Relaxed structures from a DFT study of the reaction O-InMe2* + H2O → O-InMe(OH)* + CH4 (co-reactant's ligand exchange; following O-H* + InMe3 → O-InMe2* + CH4; the grafted In is bonded to one O and one OH of the surface) on hydroxylated wurtzite ZnO(0001), with 5.6 bridging OH per nm²

They can include metastable forms and reference structures, such as a clean host or a free molecule. Learned potentials proposed many of the starting structures, and made any amorphous part.

A slab (C2H19InO55Zn48), relaxed in r2SCAN+rVV10 with the first 54 atoms held:
125
Lattice="11.174 0 0 -5.587 9.677 0 0 0 27.5" pbc="T T F"
H 0.863 1.576 6
H 6.45 1.576 6
H 0.863 4.802 6
H 6.45 4.802 6
H 0.863 8.027 6
H 6.45 8.027 6
O 0.86 1.577 6.964
O 6.447 1.577 6.964
O 3.672 3.197 6.997
O 9.259 3.197 6.997
O 0.86 4.803 6.964
O 6.447 4.803 6.964
O -1.915 6.423 6.997
O 3.672 6.423 6.997
O 0.86 8.028 6.964
O 6.447 8.029 6.964
O -1.915 9.648 6.997
O 3.672 9.648 6.997
Zn 4.475 1.585 7.592
Zn 10.062 1.585 7.592
Zn 1.898 3.19 7.626
Zn 7.486 3.19 7.626
Zn -1.112 4.81 7.592
Zn 4.475 4.81 7.592
Zn -3.688 6.416 7.626
Zn 1.898 6.416 7.626
Zn -1.112 8.036 7.592
Zn 4.475 8.036 7.592
Zn -3.688 9.642 7.626
Zn 1.898 9.642 7.626
O 4.606 1.587 9.586
O 10.193 1.587 9.586
O 1.752 3.179 9.559
O 7.339 3.179 9.559
O -0.981 4.812 9.586
O 4.606 4.812 9.586
O 1.752 6.405 9.559
O 7.339 6.405 9.559
O -0.981 8.038 9.586
O 4.606 8.038 9.586
O -3.836 9.63 9.559
O 1.752 9.63 9.559
Zn 3.638 3.2 10.166
Zn 9.225 3.2 10.166
Zn -1.949 6.425 10.166
Zn 3.638 6.425 10.166
Zn -1.949 9.651 10.166
Zn 3.638 9.651 10.166
Zn 0.864 1.565 10.272
Zn 6.451 1.565 10.272
Zn 0.864 4.791 10.272
Zn 6.451 4.79 10.272
Zn 0.864 8.016 10.272
Zn 6.451 8.016 10.272
O 9.213 3.135 12.149
O 3.613 3.243 12.148
O -2.025 6.4 12.108
O 3.56 6.439 12.148
O -1.958 9.67 12.113
O 3.641 9.669 12.132
O 0.873 1.576 12.249
O 6.456 1.595 12.201
O 0.871 4.796 12.224
O 0.867 8.024 12.214
O 6.505 8.01 12.217
O 6.436 4.757 12.259
Zn 4.563 1.61 12.718
Zn -1.051 4.796 12.675
Zn -1.056 8.015 12.67
Zn 4.583 8.037 12.668
Zn 4.533 4.861 12.792
Zn 1.796 9.66 12.828
Zn 10.165 1.561 12.871
Zn 7.41 3.146 12.949
Zn 1.798 3.191 12.911
Zn 1.736 6.414 12.943
Zn 7.361 6.372 12.924
Zn -3.762 9.639 12.888
O 4.53 1.658 14.645
O -1.114 4.836 14.582
O -1.116 7.961 14.578
O 4.682 8.05 14.584
O 7.396 0.02 14.769
O 4.466 5.012 14.775
O 10.21 1.495 14.867
O 7.46 3.083 14.942
O 1.833 3.228 14.915
O 7.288 6.293 14.941
O -3.668 9.624 14.865
O 1.61 6.434 14.971
Zn 3.736 3.275 15.358
Zn 6.324 4.632 15.408
Zn -1.959 6.402 15.378
Zn 3.544 6.643 15.37
Zn 6.471 8.025 15.374
Zn 0.688 8.169 15.379
Zn 3.649 9.539 15.356
Zn -1.769 9.64 15.367
Zn 0.929 1.556 15.519
Zn -1.804 3.205 15.454
Zn 0.649 4.748 15.465
Zn 6.273 1.496 15.605
O -0.195 9.513 16.632
O 5.348 3.283 16.681
O 3.437 8.079 16.823
O -0.495 3.832 16.877
O -1.348 6.616 17.219
O 6.023 8.419 17.291
O 0.756 1.291 17.427
H -0.099 3.085 17.36
H 5.047 8.258 17.356
H -5.028 9.429 17.436
H -1.064 5.745 17.541
H 2.754 8.078 17.502
H 5.283 3.393 17.634
H 1.552 1.405 17.955
In -0.631 8.342 18.362
H 1.58 6.697 18.472
H -3.24 8.997 18.826
H 3.389 0.743 19.114
C 1.182 7.447 19.161
C -2.309 9.345 19.273
H 1.957 8.183 19.391
H 0.941 6.933 20.093
H -2.351 9.162 20.347

A slab (C2H19InO55Zn48), relaxed in r2SCAN+rVV10 with the first 54 atoms held:
125
Lattice="11.174 0 0 -5.587 9.677 0 0 0 27.5" pbc="T T F"
H 0.863 1.576 6
H 6.45 1.576 6
H 0.863 4.802 6
H 6.45 4.802 6
H 0.863 8.027 6
H 6.45 8.027 6
O 0.86 1.577 6.964
O 6.447 1.577 6.964
O 3.672 3.197 6.997
O 9.259 3.197 6.997
O 0.86 4.803 6.964
O 6.447 4.803 6.964
O -1.915 6.423 6.997
O 3.672 6.423 6.997
O 0.86 8.028 6.964
O 6.447 8.029 6.964
O -1.915 9.648 6.997
O 3.672 9.648 6.997
Zn 4.475 1.585 7.592
Zn 10.062 1.585 7.592
Zn 1.898 3.19 7.626
Zn 7.486 3.19 7.626
Zn -1.112 4.81 7.592
Zn 4.475 4.81 7.592
Zn -3.688 6.416 7.626
Zn 1.898 6.416 7.626
Zn -1.112 8.036 7.592
Zn 4.475 8.036 7.592
Zn -3.688 9.642 7.626
Zn 1.898 9.642 7.626
O 4.606 1.587 9.586
O 10.193 1.587 9.586
O 1.752 3.179 9.559
O 7.339 3.179 9.559
O -0.981 4.812 9.586
O 4.606 4.812 9.586
O 1.752 6.405 9.559
O 7.339 6.405 9.559
O -0.981 8.038 9.586
O 4.606 8.038 9.586
O -3.836 9.63 9.559
O 1.752 9.63 9.559
Zn 3.638 3.2 10.166
Zn 9.225 3.2 10.166
Zn -1.949 6.425 10.166
Zn 3.638 6.425 10.166
Zn -1.949 9.651 10.166
Zn 3.638 9.651 10.166
Zn 0.864 1.565 10.272
Zn 6.451 1.565 10.272
Zn 0.864 4.791 10.272
Zn 6.451 4.79 10.272
Zn 0.864 8.016 10.272
Zn 6.451 8.016 10.272
O 9.217 0.003 12.129
O 3.579 3.188 12.128
O 9.172 3.217 12.14
O -2.002 6.383 12.127
O 3.58 6.433 12.136
O -1.968 9.619 12.117
O 0.89 1.549 12.243
O 6.461 1.587 12.207
O 6.434 4.791 12.216
O 6.466 8.005 12.215
O 0.902 8.053 12.229
O 0.881 4.805 12.266
Zn 4.558 1.574 12.686
Zn 10.145 1.627 12.729
Zn 4.536 4.808 12.705
Zn -1.025 7.991 12.676
Zn 4.561 8.044 12.692
Zn -1.04 4.803 12.792
Zn 7.402 0.01 12.901
Zn 1.786 3.167 12.929
Zn 7.351 3.193 12.947
Zn 1.782 6.443 12.942
Zn 7.358 6.387 12.929
Zn -3.769 9.59 12.903
O 4.498 1.551 14.603
O 4.424 4.812 14.632
O -1.006 7.894 14.594
O 4.534 8.081 14.622
O 10.173 1.716 14.675
O -1.01 4.805 14.744
O 7.483 0.09 14.882
O 7.284 3.189 14.908
O 7.313 6.356 14.899
O -3.699 9.514 14.894
O 1.771 3.105 14.98
O 1.771 6.52 14.997
Zn 9.367 0.054 15.315
Zn 3.705 3.152 15.346
Zn 3.711 6.471 15.345
Zn -1.781 9.552 15.322
Zn 0.799 1.412 15.38
Zn 9.167 3.235 15.442
Zn 0.833 4.806 15.403
Zn -1.967 6.399 15.383
Zn 0.766 8.217 15.406
Zn 6.224 1.558 15.612
Zn 6.205 4.776 15.56
Zn 6.288 7.974 15.56
O -0.217 9.503 16.63
O 10.983 0.046 16.652
O 5.246 3.159 16.705
O 5.275 6.436 16.696
O -1.665 3.528 17.333
O -1.56 6.724 17.305
O 0.514 4.763 17.401
H -0.341 4.161 17.464
H 10.967 0.121 17.61
H 0.122 5.637 17.58
H 5.154 6.447 17.65
H 5.111 3.144 17.656
H 2.273 0.076 17.821
H -1.982 6.033 17.83
H 9.319 2.799 17.927
In -0.935 8.568 18.37
H 1.569 7.573 18.679
C -2.839 9.517 18.778
H 2.859 0.765 19.346
H -3.499 8.845 19.33
C 0.797 7.806 19.417
H 0.563 6.894 19.967
H 1.2 8.538 20.117

A slab (C2H19InO55Zn48), relaxed in r2SCAN+rVV10 with the first 54 atoms held:
125
Lattice="11.174 0 0 -5.587 9.677 0 0 0 27.5" pbc="T T F"
H 0.863 1.576 6
H 6.45 1.576 6
H 0.863 4.802 6
H 6.45 4.802 6
H 0.863 8.027 6
H 6.45 8.027 6
O 0.86 1.577 6.964
O 6.447 1.577 6.964
O 3.672 3.197 6.997
O 9.259 3.197 6.997
O 0.86 4.803 6.964
O 6.447 4.803 6.964
O -1.915 6.423 6.997
O 3.672 6.423 6.997
O 0.86 8.028 6.964
O 6.447 8.029 6.964
O -1.915 9.648 6.997
O 3.672 9.648 6.997
Zn 4.475 1.585 7.592
Zn 10.062 1.585 7.592
Zn 1.898 3.19 7.626
Zn 7.486 3.19 7.626
Zn -1.112 4.81 7.592
Zn 4.475 4.81 7.592
Zn -3.688 6.416 7.626
Zn 1.898 6.416 7.626
Zn -1.112 8.036 7.592
Zn 4.475 8.036 7.592
Zn -3.688 9.642 7.626
Zn 1.898 9.642 7.626
O 4.606 1.587 9.586
O 10.193 1.587 9.586
O 1.752 3.179 9.559
O 7.339 3.179 9.559
O -0.981 4.812 9.586
O 4.606 4.812 9.586
O 1.752 6.405 9.559
O 7.339 6.405 9.559
O -0.981 8.038 9.586
O 4.606 8.038 9.586
O -3.836 9.63 9.559
O 1.752 9.63 9.559
Zn 3.638 3.2 10.166
Zn 9.225 3.2 10.166
Zn -1.949 6.425 10.166
Zn 3.638 6.425 10.166
Zn -1.949 9.651 10.166
Zn 3.638 9.651 10.166
Zn 0.864 1.565 10.272
Zn 6.451 1.565 10.272
Zn 0.864 4.791 10.272
Zn 6.451 4.79 10.272
Zn 0.864 8.016 10.272
Zn 6.451 8.016 10.272
O 3.603 3.223 12.132
O 9.201 3.172 12.135
O -2.035 6.411 12.104
O 3.559 6.441 12.146
O -1.969 9.66 12.112
O 0.903 1.579 12.233
O 6.454 1.592 12.203
O 0.879 4.803 12.23
O 6.453 4.754 12.24
O 0.868 8.011 12.218
O 6.466 8.008 12.238
O 3.644 9.664 12.169
Zn 4.553 1.602 12.717
Zn -1.044 4.822 12.682
Zn 4.541 4.84 12.737
Zn -1.057 8.013 12.671
Zn 4.565 8.003 12.745
Zn 10.194 1.619 12.774
Zn 1.763 9.651 12.822
Zn 1.803 3.199 12.93
Zn 7.355 6.369 12.928
Zn -3.768 9.63 12.899
Zn 7.404 3.149 12.957
Zn 1.754 6.411 12.981
O 4.52 1.638 14.637
O -1.104 4.878 14.584
O -1.12 7.967 14.575
O 4.499 4.943 14.674
O 4.57 8.038 14.716
O 7.398 0.005 14.796
O -0.915 1.611 14.766
O 7.464 3.07 14.944
O 1.832 3.228 14.932
O 7.273 6.294 14.936
O -3.705 9.606 14.875
Zn 9.271 0.015 15.004
O 1.636 6.445 15.006
Zn 3.743 3.267 15.35
Zn 6.307 4.627 15.411
Zn -1.979 6.424 15.394
Zn 6.435 8.008 15.416
Zn 0.669 8.151 15.409
Zn -1.793 9.636 15.366
Zn -1.816 3.259 15.454
Zn 0.652 4.755 15.486
Zn 3.571 6.477 15.512
Zn 6.247 1.5 15.643
Zn 0.933 1.556 15.553
O -0.211 9.53 16.618
O 5.35 3.269 16.666
O -0.515 3.843 16.879
O -1.289 6.647 17.204
H -0.154 3.066 17.348
O 4.128 6.595 17.33
O 6.059 8.238 17.338
O 0.536 1.243 17.406
H -1.045 5.771 17.542
H 5.218 7.671 17.495
H -5.26 9.213 17.493
H 5.251 3.477 17.6
H 1.29 1.283 18.003
H 3.434 6.635 17.993
In -0.613 8.383 18.38
H 2.096 8.226 18.512
H 1.399 6.588 18.651
H -3.23 9.002 18.665
C 1.32 7.624 18.99
H 3.357 0.751 19.08
C -2.35 9.35 19.205
H 1.473 7.652 20.069
H -2.483 9.135 20.265

A slab (C2H19InO55Zn48), relaxed in r2SCAN+rVV10 with the first 54 atoms held:
125
Lattice="11.174 0 0 -5.587 9.677 0 0 0 27.5" pbc="T T F"
H 0.863 1.576 6
H 6.45 1.576 6
H 0.863 4.802 6
H 6.45 4.802 6
H 0.863 8.027 6
H 6.45 8.027 6
O 0.86 1.577 6.964
O 6.447 1.577 6.964
O 3.672 3.197 6.997
O 9.259 3.197 6.997
O 0.86 4.803 6.964
O 6.447 4.803 6.964
O -1.915 6.423 6.997
O 3.672 6.423 6.997
O 0.86 8.028 6.964
O 6.447 8.029 6.964
O -1.915 9.648 6.997
O 3.672 9.648 6.997
Zn 4.475 1.585 7.592
Zn 10.062 1.585 7.592
Zn 1.898 3.19 7.626
Zn 7.486 3.19 7.626
Zn -1.112 4.81 7.592
Zn 4.475 4.81 7.592
Zn -3.688 6.416 7.626
Zn 1.898 6.416 7.626
Zn -1.112 8.036 7.592
Zn 4.475 8.036 7.592
Zn -3.688 9.642 7.626
Zn 1.898 9.642 7.626
O 4.606 1.587 9.586
O 10.193 1.587 9.586
O 1.752 3.179 9.559
O 7.339 3.179 9.559
O -0.981 4.812 9.586
O 4.606 4.812 9.586
O 1.752 6.405 9.559
O 7.339 6.405 9.559
O -0.981 8.038 9.586
O 4.606 8.038 9.586
O -3.836 9.63 9.559
O 1.752 9.63 9.559
Zn 3.638 3.2 10.166
Zn 9.225 3.2 10.166
Zn -1.949 6.425 10.166
Zn 3.638 6.425 10.166
Zn -1.949 9.651 10.166
Zn 3.638 9.651 10.166
Zn 0.864 1.565 10.272
Zn 6.451 1.565 10.272
Zn 0.864 4.791 10.272
Zn 6.451 4.79 10.272
Zn 0.864 8.016 10.272
Zn 6.451 8.016 10.272
O 9.193 0.008 12.122
O 3.606 3.216 12.15
O 9.178 3.209 12.121
O -2.041 6.417 12.105
O -1.978 9.635 12.115
O 0.908 1.555 12.238
O 6.466 1.582 12.215
O 6.439 4.76 12.231
O 3.58 6.406 12.159
O 0.908 8.027 12.237
O 6.442 8.024 12.212
O 0.893 4.799 12.25
Zn 4.561 1.58 12.694
Zn 10.159 1.617 12.69
Zn -1.044 4.83 12.673
Zn -1.028 8.006 12.653
Zn 4.533 8.046 12.681
Zn 4.56 4.818 12.806
Zn 1.803 3.171 12.928
Zn 7.318 6.392 12.909
Zn -3.772 9.592 12.918
Zn 1.799 9.672 12.916
Zn 7.381 3.169 12.968
Zn 1.779 6.418 12.981
O 4.507 1.536 14.609
O -0.971 1.721 14.624
O -1.053 4.912 14.589
O -1.038 7.915 14.561
O 4.46 8.128 14.601
O 4.535 4.852 14.772
O 7.441 0.046 14.906
O 7.447 3.111 14.947
O 7.212 6.389 14.871
O -3.73 9.518 14.919
O 1.807 3.126 14.98
O 1.735 6.429 15.066
Zn 9.333 0.114 15.314
Zn -2.055 6.442 15.284
Zn 0.809 1.449 15.397
Zn 3.74 3.157 15.368
Zn -1.836 3.301 15.382
Zn 0.712 4.738 15.43
Zn 3.706 6.501 15.409
Zn 0.729 8.147 15.43
Zn -1.8 9.553 15.352
Zn 6.214 8.001 15.513
Zn 6.224 1.48 15.649
Zn 6.37 4.637 15.6
O 10.899 0.227 16.688
O 5.258 2.971 16.699
O -0.279 9.367 16.67
O -0.509 3.903 16.864
O 5.019 6.902 16.933
O -1.793 6.418 17.258
H -1.263 5.608 17.399
O 6.906 5.212 17.535
H 7.771 5.69 17.534
H 10.893 0.295 17.647
H 5.302 3.111 17.648
H -0.202 3.326 17.569
H 6.203 5.917 17.556
H 4.678 7.543 17.564
H -3.468 9.201 17.849
In -0.989 8.212 18.301
H 1.376 6.903 18.353
C -2.888 9.134 18.775
H 2.834 0.465 19.169
C 0.8 7.36 19.163
H -3.455 8.541 19.494
H 1.416 8.127 19.634
H 0.574 6.589 19.9

A slab (CH15InO55Zn48), relaxed in r2SCAN+rVV10 with the first 54 atoms held:
120
Lattice="11.174 0 0 -5.587 9.677 0 0 0 27.5" pbc="T T F"
H 0.863 1.576 6
H 6.45 1.576 6
H 0.863 4.802 6
H 6.45 4.802 6
H 0.863 8.027 6
H 6.45 8.027 6
O 0.86 1.577 6.964
O 6.447 1.577 6.964
O 3.672 3.197 6.997
O 9.259 3.197 6.997
O 0.86 4.803 6.964
O 6.447 4.803 6.964
O -1.915 6.423 6.997
O 3.672 6.423 6.997
O 0.86 8.028 6.964
O 6.447 8.029 6.964
O -1.915 9.648 6.997
O 3.672 9.648 6.997
Zn 4.475 1.585 7.592
Zn 10.062 1.585 7.592
Zn 1.898 3.19 7.626
Zn 7.486 3.19 7.626
Zn -1.112 4.81 7.592
Zn 4.475 4.81 7.592
Zn -3.688 6.416 7.626
Zn 1.898 6.416 7.626
Zn -1.112 8.036 7.592
Zn 4.475 8.036 7.592
Zn -3.688 9.642 7.626
Zn 1.898 9.642 7.626
O 4.606 1.587 9.586
O 10.193 1.587 9.586
O 1.752 3.179 9.559
O 7.339 3.179 9.559
O -0.981 4.812 9.586
O 4.606 4.812 9.586
O 1.752 6.405 9.559
O 7.339 6.405 9.559
O -0.981 8.038 9.586
O 4.606 8.038 9.586
O -3.836 9.63 9.559
O 1.752 9.63 9.559
Zn 3.638 3.2 10.166
Zn 9.225 3.2 10.166
Zn -1.949 6.425 10.166
Zn 3.638 6.425 10.166
Zn -1.949 9.651 10.166
Zn 3.638 9.651 10.166
Zn 0.864 1.565 10.272
Zn 6.451 1.565 10.272
Zn 0.864 4.791 10.272
Zn 6.451 4.79 10.272
Zn 0.864 8.016 10.272
Zn 6.451 8.016 10.272
O 9.234 0.001 12.12
O 3.605 3.164 12.143
O 9.163 3.224 12.137
O 3.564 6.404 12.145
O -1.996 6.457 12.125
O -1.97 9.638 12.123
O 0.877 1.581 12.226
O 6.465 1.607 12.214
O 6.459 4.771 12.23
O 0.895 8.025 12.237
O 6.433 7.971 12.201
O 0.892 4.791 12.251
Zn 10.14 1.635 12.721
Zn -1.043 4.838 12.685
Zn 4.555 4.795 12.706
Zn 4.534 8.023 12.693
Zn 4.578 1.559 12.756
Zn -1.016 8.039 12.761
Zn -3.81 9.589 12.806
Zn 7.399 0.001 12.853
Zn 1.808 3.171 12.933
Zn 7.367 6.381 12.926
Zn 7.369 3.181 13.015
Zn 1.767 6.415 12.976
O 4.479 4.775 14.64
O -1.041 4.953 14.605
O 4.467 8.036 14.626
O 4.569 1.488 14.692
O -0.999 1.748 14.671
O -0.983 8.076 14.7
O 7.524 0.085 14.788
O -3.873 9.502 14.753
O 7.339 6.369 14.9
O 1.818 3.108 14.988
O 7.404 3.195 15.009
O 1.732 6.415 15.055
Zn 9.383 0.065 15.278
Zn 3.687 6.403 15.347
Zn -1.99 9.623 15.34
Zn 0.799 1.439 15.356
Zn 3.762 3.117 15.372
Zn -1.866 3.353 15.399
Zn 0.715 4.723 15.447
Zn -1.942 6.507 15.372
Zn 6.242 7.942 15.486
Zn 0.861 8.209 15.461
Zn 6.251 4.764 15.582
Zn 6.312 1.47 15.721
O 10.997 0.065 16.671
O 5.302 3.136 16.733
O 5.277 6.411 16.686
O -0.517 3.912 16.884
O 0.452 9.454 16.924
O 3.127 0.037 17.288
O -1.384 6.755 17.265
H -3.378 9.449 17.421
H -0.193 3.273 17.526
H 10.775 0.151 17.603
H -1.085 5.901 17.61
H 5.194 6.448 17.642
H 5.155 3.109 17.682
In -0.875 8.628 18.197
C -0.904 8.415 20.333
H -1.805 7.879 20.625
H -0.033 7.853 20.668
H -0.897 9.394 20.81

A slab (CH15InO55Zn48), relaxed in r2SCAN+rVV10 with the first 54 atoms held:
120
Lattice="11.174 0 0 -5.587 9.677 0 0 0 27.5" pbc="T T F"
H 0.863 1.576 6
H 6.45 1.576 6
H 0.863 4.802 6
H 6.45 4.802 6
H 0.863 8.027 6
H 6.45 8.027 6
O 0.86 1.577 6.964
O 6.447 1.577 6.964
O 3.672 3.197 6.997
O 9.259 3.197 6.997
O 0.86 4.803 6.964
O 6.447 4.803 6.964
O -1.915 6.423 6.997
O 3.672 6.423 6.997
O 0.86 8.028 6.964
O 6.447 8.029 6.964
O -1.915 9.648 6.997
O 3.672 9.648 6.997
Zn 4.475 1.585 7.592
Zn 10.062 1.585 7.592
Zn 1.898 3.19 7.626
Zn 7.486 3.19 7.626
Zn -1.112 4.81 7.592
Zn 4.475 4.81 7.592
Zn -3.688 6.416 7.626
Zn 1.898 6.416 7.626
Zn -1.112 8.036 7.592
Zn 4.475 8.036 7.592
Zn -3.688 9.642 7.626
Zn 1.898 9.642 7.626
O 4.606 1.587 9.586
O 10.193 1.587 9.586
O 1.752 3.179 9.559
O 7.339 3.179 9.559
O -0.981 4.812 9.586
O 4.606 4.812 9.586
O 1.752 6.405 9.559
O 7.339 6.405 9.559
O -0.981 8.038 9.586
O 4.606 8.038 9.586
O -3.836 9.63 9.559
O 1.752 9.63 9.559
Zn 3.638 3.2 10.166
Zn 9.225 3.2 10.166
Zn -1.949 6.425 10.166
Zn 3.638 6.425 10.166
Zn -1.949 9.651 10.166
Zn 3.638 9.651 10.166
Zn 0.864 1.565 10.272
Zn 6.451 1.565 10.272
Zn 0.864 4.791 10.272
Zn 6.451 4.79 10.272
Zn 0.864 8.016 10.272
Zn 6.451 8.016 10.272
O 9.184 0.006 12.139
O 3.58 3.193 12.121
O 9.165 3.213 12.137
O 3.588 6.422 12.129
O -2.005 6.462 12.124
O -1.963 9.618 12.121
O 0.877 1.541 12.244
O 6.479 1.597 12.218
O 0.87 4.769 12.236
O 6.467 4.778 12.222
O 0.915 8.031 12.243
O 6.437 8.009 12.215
Zn 4.568 1.577 12.668
Zn 10.133 1.62 12.727
Zn -1.06 4.839 12.679
Zn 4.561 4.804 12.684
Zn 4.533 8.05 12.698
Zn -0.996 8.027 12.758
Zn 7.373 0.003 12.944
Zn 1.789 3.154 12.92
Zn 1.782 6.386 12.922
Zn 7.353 6.399 12.92
Zn -3.769 9.583 12.888
Zn 7.365 3.187 13.008
O 4.509 1.587 14.57
O 4.499 4.808 14.607
O -1.086 4.949 14.599
O 4.453 8.088 14.632
O 10.145 1.715 14.683
O -0.91 8.023 14.696
O 1.777 6.291 14.94
O 7.307 6.409 14.888
O -3.731 9.509 14.877
O 7.396 0.081 14.951
O 1.774 3.081 14.97
O 7.384 3.21 15.001
Zn 9.302 0.068 15.347
Zn 3.714 3.18 15.312
Zn 3.703 6.426 15.323
Zn 0.782 1.403 15.36
Zn -1.886 3.34 15.395
Zn 0.681 4.692 15.398
Zn -1.977 6.52 15.357
Zn 0.904 8.067 15.446
Zn -1.836 9.645 15.388
Zn 6.232 7.988 15.541
Zn 6.246 4.804 15.574
Zn 6.166 1.571 15.676
O 10.951 0.058 16.657
O 5.245 3.226 16.695
O 5.261 6.446 16.684
O 4.971 0.228 16.886
O -0.546 3.929 16.878
O -1.591 6.735 17.298
O 1.381 7.795 17.386
H -0.226 3.292 17.524
H 1.599 6.867 17.524
H 10.881 0.067 17.615
H 5.101 3.052 17.629
H -1.289 5.858 17.585
H 5.157 6.465 17.639
In -0.511 8.379 18.195
C -0.75 8.295 20.328
H -1.659 7.746 20.566
H -0.814 9.298 20.748
H 0.104 7.781 20.768

A slab (CH15InO55Zn48), relaxed in r2SCAN+rVV10 with the first 54 atoms held:
120
Lattice="11.174 0 0 -5.587 9.677 0 0 0 27.5" pbc="T T F"
H 0.863 1.576 6
H 6.45 1.576 6
H 0.863 4.802 6
H 6.45 4.802 6
H 0.863 8.027 6
H 6.45 8.027 6
O 0.86 1.577 6.964
O 6.447 1.577 6.964
O 3.672 3.197 6.997
O 9.259 3.197 6.997
O 0.86 4.803 6.964
O 6.447 4.803 6.964
O -1.915 6.423 6.997
O 3.672 6.423 6.997
O 0.86 8.028 6.964
O 6.447 8.029 6.964
O -1.915 9.648 6.997
O 3.672 9.648 6.997
Zn 4.475 1.585 7.592
Zn 10.062 1.585 7.592
Zn 1.898 3.19 7.626
Zn 7.486 3.19 7.626
Zn -1.112 4.81 7.592
Zn 4.475 4.81 7.592
Zn -3.688 6.416 7.626
Zn 1.898 6.416 7.626
Zn -1.112 8.036 7.592
Zn 4.475 8.036 7.592
Zn -3.688 9.642 7.626
Zn 1.898 9.642 7.626
O 4.606 1.587 9.586
O 10.193 1.587 9.586
O 1.752 3.179 9.559
O 7.339 3.179 9.559
O -0.981 4.812 9.586
O 4.606 4.812 9.586
O 1.752 6.405 9.559
O 7.339 6.405 9.559
O -0.981 8.038 9.586
O 4.606 8.038 9.586
O -3.836 9.63 9.559
O 1.752 9.63 9.559
Zn 3.638 3.2 10.166
Zn 9.225 3.2 10.166
Zn -1.949 6.425 10.166
Zn 3.638 6.425 10.166
Zn -1.949 9.651 10.166
Zn 3.638 9.651 10.166
Zn 0.864 1.565 10.272
Zn 6.451 1.565 10.272
Zn 0.864 4.791 10.272
Zn 6.451 4.79 10.272
Zn 0.864 8.016 10.272
Zn 6.451 8.016 10.272
O 3.595 3.161 12.131
O 9.176 3.213 12.113
O -2.025 6.405 12.097
O -1.972 9.626 12.107
O 0.869 1.58 12.221
O 6.502 1.579 12.24
O 0.927 4.816 12.244
O 6.419 4.772 12.207
O 3.582 6.451 12.177
O 0.909 8.038 12.248
O 6.426 8.037 12.221
O 3.601 9.627 12.159
Zn -1.011 4.819 12.645
Zn 4.581 1.555 12.682
Zn 10.122 1.594 12.685
Zn 4.52 4.805 12.708
Zn -1.023 7.999 12.657
Zn 4.553 8.04 12.838
Zn 1.794 3.17 12.927
Zn 7.386 3.219 12.943
Zn 7.327 6.396 12.856
Zn -3.783 9.633 12.868
Zn 1.78 6.436 13.021
Zn 1.805 9.652 12.985
O 4.588 1.459 14.61
O 10.088 1.682 14.603
O 4.424 4.746 14.632
O -0.983 4.868 14.553
O -1.061 7.883 14.558
O 7.252 6.352 14.803
O 4.588 8.064 14.822
O -3.729 9.648 14.833
O 7.415 3.289 14.94
O 7.402 0.026 15.04
O 1.805 3.097 14.961
O 1.736 6.449 15.118
Zn 3.736 3.065 15.32
Zn -2.026 6.346 15.256
Zn -1.837 9.53 15.346
Zn 0.716 1.485 15.419
Zn -1.838 3.306 15.369
Zn 0.75 4.717 15.44
Zn 3.723 6.401 15.445
Zn 9.364 0.067 15.465
Zn 6.352 1.677 15.463
Zn 6.476 8.03 15.496
Zn 6.204 4.813 15.568
Zn 0.62 8.147 15.56
O 5.292 2.983 16.692
O -0.484 3.792 16.839
O 10.764 0.62 16.853
O 5.166 6.101 16.864
O -0.657 9.056 16.882
O -1.87 6.112 17.207
H -0.235 3.072 17.429
H -1.304 5.34 17.401
O -3.929 8.175 17.37
H -5.532 9.637 17.386
H 5.185 2.752 17.619
H 4.887 5.613 17.644
H 6.775 7.405 17.728
In -1.889 7.994 18.133
C -1.862 8.153 20.275
H -1.806 9.201 20.564
H -0.997 7.628 20.676
H -2.77 7.715 20.686
